Relaxed structures: Pnma Cd2GeAs4(101) on F-43m ZnS(100)

1 cell of Cd2GeAs4(101) on 8 of ZnS(100), with [010] along [01-1]; the film is strained by +3.8% and +2.4% in the plane and −2.2% along its normal. The learned potential PET-MAD placed the film on the substrate, for up to three pairs of terminations. DFT then relaxed up to 6 Å on each side of the interface, with the rest of the substrate held and the rest of the film rigid, and the same atoms of each slab alone.

The interface (64 As, 32 Cd, 16 Ge, 56 S and 56 Zn atoms), relaxed in r2SCAN+rVV10:
224
Lattice="0 7.595 0 -15.19 0 0 0 0 56" pbc="T T F"
Zn -13.297 1.901 6.767
Zn -5.702 1.901 6.767
Zn -9.499 5.698 6.767
Zn -1.904 5.698 6.767
S -11.188 1.901 6.963
S -7.809 1.901 6.967
S -3.593 1.901 6.963
S -0.214 1.901 6.967
S -14.985 5.699 6.963
S -11.607 5.699 6.967
S -7.39 5.699 6.963
S -4.012 5.699 6.967
Zn -11.395 0.003 8.354
Zn -7.597 0.001 8.354
Zn -3.8 0.003 8.354
Zn -0.002 0.001 8.354
Zn -11.394 3.799 8.354
Zn -7.597 3.801 8.354
Zn -3.799 3.799 8.354
Zn -0.002 3.801 8.354
S -13.293 0.018 9.706
S -5.698 0.018 9.706
S -13.294 3.783 9.704
S -9.496 3.815 9.706
S -5.699 3.783 9.704
S -1.901 3.815 9.706
S -9.496 7.58 9.704
S -1.901 7.58 9.704
Zn -9.493 1.899 11.044
Zn -1.898 1.899 11.044
Zn -13.291 5.696 11.044
Zn -5.696 5.696 11.044
Zn -13.291 1.901 11.066
Zn -5.696 1.901 11.066
Zn -9.493 5.698 11.066
Zn -1.898 5.698 11.066
S -11.393 1.899 12.388
S -7.595 1.899 12.388
S -3.798 1.899 12.388
S 0 1.899 12.388
S -11.393 5.696 12.388
S -7.595 5.696 12.388
S -3.798 5.696 12.388
S 0 5.696 12.388
Zn -11.393 0 13.73
Zn -7.595 0 13.73
Zn -3.798 0 13.73
Zn 0 0 13.73
Zn -11.393 3.798 13.73
Zn -7.595 3.798 13.73
Zn -3.798 3.798 13.73
Zn 0 3.798 13.73
S -13.291 0 15.073
S -9.494 0 15.073
S -5.696 0 15.073
S -1.899 0 15.073
S -13.291 3.798 15.073
S -9.494 3.798 15.073
S -5.696 3.798 15.073
S -1.899 3.798 15.073
Zn -13.291 1.899 16.415
Zn -9.494 1.899 16.415
Zn -5.696 1.899 16.415
Zn -1.899 1.899 16.415
Zn -13.291 5.696 16.415
Zn -9.494 5.696 16.415
Zn -5.696 5.696 16.415
Zn -1.899 5.696 16.415
S -11.393 1.899 17.758
S -7.595 1.899 17.758
S -3.798 1.899 17.758
S 0 1.899 17.758
S -11.393 5.696 17.758
S -7.595 5.696 17.758
S -3.798 5.696 17.758
S 0 5.696 17.758
Zn -11.381 3.801 19.105
Zn -7.571 3.82 19.074
Zn -3.822 3.803 19.105
Zn -0.018 3.813 19.088
Zn -11.398 7.588 19.117
Zn -7.593 7.574 19.083
Zn -3.791 7.587 19.108
Zn 0.001 7.58 19.108
S -13.323 3.836 20.426
S -9.453 3.843 20.384
S -9.478 7.511 20.409
S -5.696 7.534 20.427
S -5.708 3.85 20.454
S -1.91 3.847 20.454
S -13.317 7.537 20.489
S -1.889 7.555 20.491
Zn -9.332 1.882 21.607
Zn -13.24 1.915 21.702
Zn -5.856 1.878 21.67
Zn -1.934 1.921 21.721
Zn -13.207 5.641 21.89
Zn -9.478 5.653 21.863
Zn -5.793 5.712 21.885
Zn -1.943 5.68 21.888
S -11.257 2.151 22.79
S -3.906 1.998 22.891
S -7.61 1.646 23.134
S -0.02 1.907 23.142
S -11.357 5.595 23.298
S -0.018 5.55 23.273
S -7.623 5.747 23.269
S -3.816 5.809 23.383
Zn -11.424 0.147 23.722
Zn -7.511 3.666 24.004
Zn -3.744 0.282 24.405
Zn -0.002 3.661 24.612
Cd -0.27 0.004 24.734
Cd -3.642 3.742 24.864
As -12.11 1.675 25.569
As -2.825 1.64 26.196
As -7.402 7.409 26.342
Cd -10.196 3.242 26.443
Cd -10.063 0.121 26.499
As -7.536 3.563 26.51
As -13.432 5.461 26.917
As -15.109 3.625 27.068
As -15.161 7.209 27.262
Ge -13.675 1.589 27.406
As -4.439 5.399 27.721
Ge -6.936 5.529 27.921
As -6.969 1.633 27.976
Ge -4.422 1.617 27.981
As -11.086 3.474 28.97
As -11.063 7.422 28.989
Ge -12.541 5.448 29.176
As -3.841 3.625 29.33
As -3.901 7.195 29.34
As -12.601 1.643 29.614
Cd -1.125 3.666 29.651
Cd -1.217 7.134 29.737
As -7.522 5.402 30.308
As -14.341 5.47 30.783
Cd -9.35 3.408 30.886
Cd -9.257 7.455 30.87
Cd -5.623 3.65 31.35
Cd -5.718 7.209 31.357
As -0.641 1.593 31.451
As -7.442 1.679 31.869
Cd -13.948 3.406 32.466
Cd -13.853 7.49 32.482
As -11.22 3.444 32.841
As -11.14 7.414 32.829
As -2.287 5.46 32.977
Ge -2.36 1.636 33.199
As -3.856 3.604 33.393
As -3.91 7.285 33.383
As -8.072 5.427 33.966
Ge -8.135 1.648 34.192
Ge -10.553 5.415 34.188
As -10.619 1.631 34.417
As -14.829 3.455 34.997
As -14.773 7.375 35.002
Ge -1.133 5.425 35.185
As -1.21 1.597 35.404
As -7.461 3.615 35.541
As -7.542 7.246 35.543
Cd -4.738 3.656 35.921
Cd -4.832 7.165 35.902
As -11.239 5.389 36.513
As -2.856 5.47 36.932
Cd -13.055 3.408 37.035
Cd -12.961 7.455 37.019
Cd -9.329 3.65 37.499
Cd -9.423 7.209 37.506
As -4.346 1.593 37.6
As -11.147 1.679 38.017
Cd -2.463 3.406 38.615
Cd -2.368 7.49 38.631
As -14.925 3.444 38.99
As -14.845 7.414 38.978
As -5.992 5.46 39.126
Ge -6.065 1.636 39.347
As -7.561 3.604 39.542
As -7.615 7.285 39.531
As -11.777 5.427 40.114
Ge -11.84 1.648 40.341
Ge -14.258 5.415 40.336
As -14.324 1.631 40.566
As -3.344 3.455 41.145
As -3.288 7.375 41.15
Ge -4.838 5.425 41.333
As -4.915 1.597 41.553
As -11.166 3.615 41.69
As -11.246 7.246 41.692
Cd -8.443 3.656 42.069
Cd -8.537 7.165 42.051
As -14.944 5.389 42.662
As -6.561 5.47 43.081
Cd -1.569 3.408 43.183
Cd -1.476 7.455 43.168
Cd -13.033 3.65 43.647
As -8.051 1.593 43.749
Cd -13.128 7.209 43.654
As -14.888 1.666 44.215
Cd -6.15 3.41 44.741
Cd -6.131 7.45 44.82
As -9.742 5.523 45.14
As -3.411 3.448 45.219
As -3.351 7.349 45.158
Ge -9.798 1.677 45.424
As -11.263 3.64 45.579
As -11.322 7.352 45.559
As -0.05 5.394 46.392
Ge -2.549 5.401 46.532
Ge -0.215 1.607 46.627
As -2.798 1.581 46.729
As -7.343 3.574 47.171
As -7.218 7.398 47.289
Ge -8.885 5.509 47.459
As -8.775 1.654 47.682
As -14.907 3.57 48.039
Cd -12.25 3.916 48.047
Cd -12.274 7.003 48.027
As -14.935 7.231 48.032
Cd -4.717 7.445 48.205
Cd -5.151 4.043 48.395
As -3.142 5.501 48.917
As -10.482 5.493 49.281

The strained slab of Pnma Cd2GeAs4(101) alone (64 As, 32 Cd and 16 Ge atoms), relaxed in r2SCAN+rVV10:
112
Lattice="0 7.595 0 -15.19 0 0 0 0 38.4" pbc="T T F"
As -11.914 1.562 7.151
As -4.097 1.54 7.493
Cd -2.093 2.982 8.059
Cd -2.52 7.203 8.252
Cd -10.125 0.065 8.395
Cd -10.149 3.118 8.388
As -7.494 3.461 8.391
As -7.468 7.42 8.402
As -13.647 5.391 8.752
Ge -13.553 1.542 8.96
As -0.02 7.23 9.153
As -15.094 3.493 9.27
As -4.447 5.468 9.703
Ge -7.02 5.437 9.822
Ge -4.664 1.65 9.887
As -7.174 1.652 10.068
As -11.148 3.402 10.87
As -11.086 7.307 10.881
Ge -12.621 5.377 11.023
As -3.82 3.612 11.215
As -12.683 1.526 11.29
As -3.874 7.292 11.277
Cd -1.1 7.173 11.641
Cd -1.092 3.661 11.724
As -7.509 5.386 12.234
As -14.358 5.456 12.713
Cd -9.367 3.394 12.816
Cd -9.273 7.441 12.801
Cd -5.64 3.637 13.28
Cd -5.735 7.196 13.287
As -0.658 1.579 13.382
As -7.459 1.665 13.799
Cd -13.965 3.392 14.396
Cd -13.87 7.476 14.412
As -11.236 3.43 14.771
As -11.157 7.4 14.759
As -2.304 5.447 14.907
Ge -2.377 1.623 15.129
As -3.873 3.59 15.323
As -3.927 7.271 15.313
As -8.088 5.413 15.896
Ge -8.152 1.634 16.122
Ge -10.57 5.401 16.118
As -10.636 1.618 16.348
As -14.846 3.441 16.927
As -14.79 7.361 16.931
Ge -1.15 5.411 17.115
As -1.227 1.583 17.334
As -7.478 3.601 17.471
As -7.558 7.232 17.473
Cd -4.849 7.151 17.832
Cd -4.755 3.642 17.851
As -11.256 5.375 18.443
As -2.873 5.456 18.862
Cd -12.978 7.441 18.949
Cd -13.072 3.394 18.965
Cd -9.345 3.637 19.429
Cd -9.44 7.196 19.436
As -4.363 1.579 19.53
As -11.164 1.665 19.948
Cd -2.48 3.392 20.545
Cd -2.385 7.476 20.561
As -14.941 3.43 20.92
As -14.862 7.4 20.908
As -6.009 5.447 21.056
Ge -6.082 1.623 21.277
As -7.577 3.59 21.472
As -7.632 7.271 21.461
As -11.793 5.413 22.044
Ge -11.857 1.634 22.271
Ge -14.275 5.401 22.266
As -14.341 1.618 22.496
As -3.361 3.441 23.076
As -3.305 7.361 23.08
Ge -4.855 5.411 23.264
As -4.932 1.583 23.483
As -11.183 3.601 23.62
As -11.263 7.232 23.622
Cd -8.46 3.642 24
Cd -8.554 7.151 23.981
As -14.961 5.375 24.592
As -6.578 5.456 25.011
Cd -1.586 3.394 25.113
Cd -1.493 7.441 25.098
Cd -13.05 3.637 25.577
Cd -13.145 7.196 25.584
As -8.068 1.579 25.679
As -14.905 1.652 26.145
Cd -6.167 3.396 26.671
Cd -6.147 7.436 26.75
As -3.428 3.434 27.149
As -9.758 5.509 27.07
As -3.368 7.335 27.088
Ge -9.815 1.663 27.354
As -11.28 3.626 27.509
As -11.339 7.338 27.489
As -0.067 5.38 28.322
Ge -2.566 5.388 28.462
Ge -0.232 1.593 28.557
As -2.815 1.568 28.659
As -7.36 3.56 29.101
As -7.234 7.384 29.219
Ge -8.902 5.495 29.389
As -8.792 1.64 29.612
As -14.924 3.556 29.969
Cd -12.267 3.902 29.977
Cd -12.291 6.989 29.957
As -14.952 7.217 29.962
Cd -4.734 7.432 30.135
Cd -5.168 4.03 30.326
As -3.159 5.487 30.847
As -10.499 5.479 31.211

The interface (64 As, 32 Cd, 16 Ge, 56 S and 56 Zn atoms), relaxed in r2SCAN+rVV10:
224
Lattice="0 7.595 0 -15.19 0 0 0 0 57.6" pbc="T T F"
S -7.599 1.899 6.824
S -0.004 1.899 6.824
S -11.397 5.696 6.824
S -3.802 5.696 6.824
Zn -7.599 0.452 8.433
Zn -0.004 0.452 8.433
Zn -7.597 3.349 8.432
Zn -0.002 3.349 8.432
Zn -11.396 4.25 8.433
Zn -3.801 4.25 8.433
Zn -11.395 7.146 8.432
Zn -3.8 7.146 8.432
S -13.294 0.003 9.695
S -9.5 0.003 9.697
S -5.699 0.003 9.695
S -1.905 0.003 9.697
S -13.297 3.801 9.697
S -9.496 3.8 9.695
S -5.702 3.801 9.697
S -1.901 3.8 9.695
Zn -13.268 1.902 11.049
Zn -5.673 1.902 11.049
Zn -9.471 5.699 11.049
Zn -1.876 5.699 11.049
Zn -9.522 1.902 11.051
Zn -1.927 1.902 11.051
Zn -13.32 5.699 11.051
Zn -5.725 5.699 11.051
S -11.395 1.899 12.406
S -7.598 1.899 12.377
S -3.8 1.899 12.406
S -0.003 1.899 12.377
S -11.395 5.696 12.377
S -7.598 5.697 12.406
S -3.8 5.696 12.377
S -0.003 5.697 12.406
Zn -11.393 0 13.732
Zn -7.595 0 13.732
Zn -3.798 0 13.732
Zn 0 0 13.732
Zn -11.393 3.798 13.732
Zn -7.595 3.798 13.732
Zn -3.798 3.798 13.732
Zn 0 3.798 13.732
S -13.291 0 15.075
S -9.494 0 15.075
S -5.696 0 15.075
S -1.899 0 15.075
S -13.291 3.798 15.075
S -9.494 3.798 15.075
S -5.696 3.798 15.075
S -1.899 3.798 15.075
Zn -13.291 1.899 16.417
Zn -9.494 1.899 16.417
Zn -5.696 1.899 16.417
Zn -1.899 1.899 16.417
Zn -13.291 5.696 16.417
Zn -9.494 5.696 16.417
Zn -5.696 5.696 16.417
Zn -1.899 5.696 16.417
S -11.393 1.899 17.76
S -7.595 1.899 17.76
S -3.798 1.899 17.76
S 0 1.899 17.76
S -11.393 5.696 17.76
S -7.595 5.696 17.76
S -3.798 5.696 17.76
S 0 5.696 17.76
Zn -11.393 0 19.103
Zn -7.595 0 19.103
Zn -3.798 0 19.103
Zn 0 0 19.103
Zn -11.393 3.798 19.103
Zn -7.595 3.798 19.103
Zn -3.798 3.798 19.103
Zn 0 3.798 19.103
S -13.324 0.004 20.425
S -9.467 0.002 20.42
S -13.315 3.798 20.427
S -9.463 3.799 20.449
S -5.729 7.594 20.444
S -5.714 3.792 20.458
S -1.877 3.792 20.492
S -1.871 7.59 20.456
Zn -13.453 5.691 21.746
Zn -13.453 1.91 21.754
Zn -9.347 1.878 21.764
Zn -5.795 1.899 21.801
Zn -1.795 1.865 21.843
Zn -9.347 5.721 21.764
Zn -5.798 5.69 21.793
Zn -1.796 5.719 21.846
S -11.403 1.872 22.869
S -11.405 5.724 22.863
S -3.82 1.798 23.023
S -3.828 5.744 23.014
S -7.607 1.936 23.303
S -15.16 1.961 23.329
S -15.155 5.633 23.32
S -7.606 5.669 23.3
Zn -11.219 3.799 24.017
Zn -3.486 3.764 24.084
Zn -11.63 7.592 24.094
Zn -14.64 7.591 24.387
Zn -4.052 7.557 24.402
Zn -7.089 0.005 24.48
Zn -7.874 3.807 24.927
Zn -0.128 3.79 25.159
S -10.024 3.819 25.79
S -2.239 3.868 25.794
S -12.894 0.004 25.886
S -5.491 0.009 26.067
As -6.582 3.804 26.936
As -13.774 3.811 27.056
Cd -11.868 2.078 27.204
Cd -11.855 5.534 27.213
Cd -4.815 2.048 27.872
Cd -4.824 5.577 27.863
As -2.173 1.865 28.053
As -2.186 5.789 28.068
As -8.428 0.017 28.383
Ge -8.378 3.806 28.646
As -9.94 1.859 28.92
As -9.928 5.763 28.934
As -14.429 0.027 29.307
Ge -14.577 3.818 29.442
Ge -1.725 0.028 29.649
As -1.873 3.822 29.565
As -5.763 1.95 30.414
As -5.789 5.676 30.399
Ge -7.31 0.024 30.619
As -13.815 1.865 30.82
As -13.779 5.774 30.798
As -7.322 3.804 30.866
Cd -11.129 1.73 31.355
Cd -11.083 5.879 31.384
As -2.243 7.591 32.014
As -9.058 0.067 32.323
Cd -3.973 2.052 32.41
Cd -4.066 5.601 32.426
Cd -0.435 1.807 32.897
Cd -0.34 5.843 32.89
As -10.548 3.786 32.991
As -2.159 3.871 33.409
Cd -8.569 2.088 34.022
Cd -8.665 5.599 34.005
As -5.857 2.011 34.369
As -5.936 5.636 34.381
As -12.194 0.058 34.517
Ge -12.266 3.829 34.738
As -13.816 1.882 34.922
As -13.762 5.797 34.933
As -2.788 0.024 35.505
Ge -5.27 0.012 35.727
Ge -2.851 3.84 35.732
As -5.336 3.824 35.957
As -9.489 1.972 36.541
As -9.545 5.647 36.536
Ge -11.04 0.022 36.724
As -11.117 3.79 36.944
As -2.258 1.843 37.083
As -2.178 5.807 37.081
Cd -14.739 1.762 37.442
Cd -14.645 5.848 37.46
As -5.955 7.581 38.053
As -12.763 0.067 38.472
Cd -7.678 2.052 38.559
Cd -7.771 5.601 38.574
Cd -4.139 1.807 39.045
Cd -4.045 5.843 39.038
As -14.253 3.786 39.14
As -5.864 3.871 39.557
Cd -12.274 2.088 40.17
Cd -12.369 5.599 40.154
As -9.562 2.011 40.518
As -9.641 5.636 40.529
As -0.708 0.058 40.666
Ge -0.781 3.829 40.887
As -2.331 1.882 41.071
As -2.277 5.797 41.082
As -6.493 0.024 41.654
Ge -8.975 0.012 41.876
Ge -6.556 3.84 41.88
As -9.041 3.824 42.106
As -13.194 1.972 42.69
As -13.25 5.647 42.685
Ge -14.745 0.022 42.873
As -14.821 3.79 43.092
As -5.963 1.843 43.232
As -5.883 5.807 43.23
Cd -3.253 1.762 43.591
Cd -3.16 5.848 43.609
As -9.66 7.581 44.201
As -1.278 0.067 44.62
Cd -11.383 2.052 44.708
Cd -11.476 5.601 44.723
Cd -7.845 1.807 45.194
Cd -7.75 5.843 45.187
As -2.768 3.786 45.289
As -9.604 3.858 45.755
Cd -0.866 5.602 46.281
Cd -0.847 2.047 46.36
As -4.458 0.12 46.679
As -13.257 1.946 46.698
As -13.318 5.641 46.759
Ge -4.514 3.869 46.963
As -6.039 1.949 47.099
As -5.98 5.832 47.118
As -9.956 7.586 47.932
Ge -12.455 7.594 48.072
Ge -10.122 3.799 48.167
As -12.705 3.774 48.269
As -2.059 5.766 48.711
As -1.934 1.995 48.828
Ge -3.601 0.107 48.999
As -3.491 3.846 49.222
Cd -6.99 1.6 49.566
As -9.651 1.828 49.572
As -9.623 5.762 49.578
Cd -6.967 6.108 49.587
Cd -14.624 2.043 49.745
Cd -15.057 6.236 49.935
As -13.048 0.098 50.457
As -5.198 0.09 50.821
